Relaxed structures from a DFT study of atomic Cl adsorbed on InP(100)-(2×2), ending in P dimers with one H each

They can include metastable forms and reference structures, such as a clean host or a free molecule. Learned potentials proposed many of the starting structures, and made any amorphous part.

A slab (ClH8In32P40, net moment 1 μB), relaxed in r2SCAN+rVV10 with the first 36 atoms held:
81
Lattice="11.7716 0 0 0 11.7716 0 0 0 31" pbc="T T F"
H 9.888 3.954 5
H 4.827 4.875 5
H 4.002 9.84 5
H 10.713 10.761 5
P 0.841 0.858 5.992
P 7.988 2.084 5.992
P 6.727 6.744 5.992
P 2.102 7.97 5.992
P 9.548 3.659 6.342
P 5.167 5.169 6.342
P 3.662 9.545 6.342
P 11.052 11.055 6.342
In 8.865 0.208 7.516
In 11.735 2.735 7.516
In 6.096 2.969 7.502
In 8.619 5.86 7.502
In 2.979 6.093 7.516
In 5.849 8.621 7.516
In 0.21 8.854 7.502
In 2.733 11.746 7.502
P 4.414 1.472 8.81
P 10.3 7.357 8.81
P 1.472 4.414 8.851
P 7.357 10.3 8.851
P 7.357 4.414 9.139
P 1.472 10.3 9.139
P 10.3 1.472 9.177
P 4.414 7.357 9.177
In 0 0 10.48
In 5.886 0 10.48
In 2.943 2.943 10.48
In 8.829 2.943 10.48
In 0 5.886 10.48
In 5.886 5.886 10.48
In 2.943 8.829 10.48
In 8.829 8.829 10.48
P 7.294 1.51 11.934
P 4.45 4.354 11.922
P 10.265 4.474 11.922
P 7.421 7.318 11.934
P 10.348 10.243 11.945
P 4.366 10.358 11.945
P 1.534 1.419 11.956
P 1.409 7.409 11.955
In 8.848 0.014 13.286
In 11.747 2.933 13.282
In 2.966 5.893 13.28
In 5.867 8.815 13.284
In 5.856 2.938 13.539
In 8.858 5.889 13.539
In 2.971 0.001 13.588
In 11.743 8.827 13.589
P 1.472 4.413 14.636
P 7.358 10.299 14.638
P 10.183 1.588 14.697
P 4.525 7.244 14.694
P 7.358 4.414 14.998
P 1.471 10.301 15.125
P 4.424 1.483 15.158
P 10.29 7.345 15.158
In 11.671 0.294 16.279
In 3.041 8.537 16.281
In 2.699 3.022 16.362
In 0.244 5.805 16.359
In 8.556 8.874 16.359
In 6.159 11.726 16.358
In 8.732 2.86 16.585
In 5.977 5.972 16.574
P 5.156 9.561 17.509
P 9.559 11.037 17.509
P 11.067 3.655 17.579
P 3.648 5.175 17.579
P 8.002 0.78 17.949
P 0.837 2.084 17.883
P 2.104 6.743 17.882
P 6.711 8.043 17.947
Cl 7.349 4.411 18.378
H 4.778 9.899 18.831
H 9.938 10.698 18.831
H 10.809 4.019 18.922
H 3.907 4.814 18.922
